LaPt2Ag3 (P6/mmm)

The starting structure is a guess, made by putting other elements into a known structure and scaling its cell.

How was it computed?
r2SCAN: meta-GGA DFT (our DFT code), gave the structure
HSE06: hybrid DFT (our DFT code), relaxed for itself

Computing times, on virtual CPUs of a shared AMD EPYC server
Method | k-points | One run
r2SCAN (our DFT code) | 8×8×9 | 39 s on 1 CPU
OFR2 (VASP) | 8×8×9 | not given
r2SCAN+rVV10 (our DFT code) | 8×8×9 | 27 s on 1 CPU
HSE03+SOC (our DFT code) | 7×7×7 | 84 s on 16 CPUs
HSE06 (our DFT code) | 7×7×7 | 38 s on 6 CPUs
One run is the wall time to compute the 6-atom cell from scratch, at fixed geometry with those k-points, plus any analysis of its bands, orbitals and charges, which differs between methods.

The plasma energy is the unscreened one, from the bands' slopes on the Fermi surface, which was sampled on a fine grid of its own, and not on the k-mesh. It is not the plasmon's energy, which is shifted by transitions between bands. Among metals that have been measured, Drude fits to optical data mostly come within 10% of such values for simple and noble metals. They are up to about 40% lower for transition metals and their compounds, and lower still for strongly correlated ones. The mean over directions is a root mean square, and can be far from the value in any one direction: here the values in the basal plane and along c differ by a factor of up to 2.0. Spin-orbit coupling can matter with Pt: in tests on metals with 5d elements, it lowered the plasma energy by 5% typically and 17% at most. The resistivity is only the part that phonons cause in a perfect, ordered crystal, by the Boltzmann equation with harmonic phonons and no thermal expansion. In tests, half of 74 compounds measured 1.1 to 2 times r2SCAN's value, or 1.2 to 2.1 times PBEsol's, in part from their defects. A quarter measured more, carbides often several times as much, and a few about a third less than was computed. Spin-orbit coupling is left out, and can matter with Pt: in tests with Ta, W, Re, Ir and Pt, leaving it out put the resistivity 4 to 36% low. The mean over directions is the inverse of the mean conductivity, and is near a polycrystal's value. HSE06 tends to make a metal's bands too wide and its moments too large, so a GGA is often nearer to measurement.

What does the calculation predict?
Property | r2SCAN | HSE06
Formation energy (eV/atom) | −0.478 | −0.492
Volume per atom (Å³) | 19.91 | 20.06
Resistivity from phonons at 300 K (mean over directions), in μΩ cm | 11.3 | n/a
Drude plasma energy (mean over directions), in eV | 4.55 | n/a

It has no band gap in r2SCAN. It has none in HSE03+SOC or HSE06 either. BLYP in the program Quantum ESPRESSO disagrees on the volume per atom, giving 21.73 Å³.

What is known of its stability?
At 0 K, r2SCAN finds no imaginary vibration in a supercell of 72 atoms, though the machine-learned potential SevenNet-l3i5 finds it unstable against strain.

Where are the atoms?
The crystal is hexagonal (P6/mmm). Its primitive cell in JSON:
{"lattice_angstrom": [[5.4539, 0.0, 0.0], [-2.7269, 4.7232, 0.0], [0.0, 0.0, 4.6368]], "species": ["Ag", "Ag", "Ag", "La", "Pt", "Pt"], "fractional": [[0.5, 0.0, 0.5], [0.5, 0.5, 0.5], [0.0, 0.5, 0.5], [0.0, 0.0, 0.0], [0.3333, 0.6667, 0.0], [0.6667, 0.3333, 0.0]]}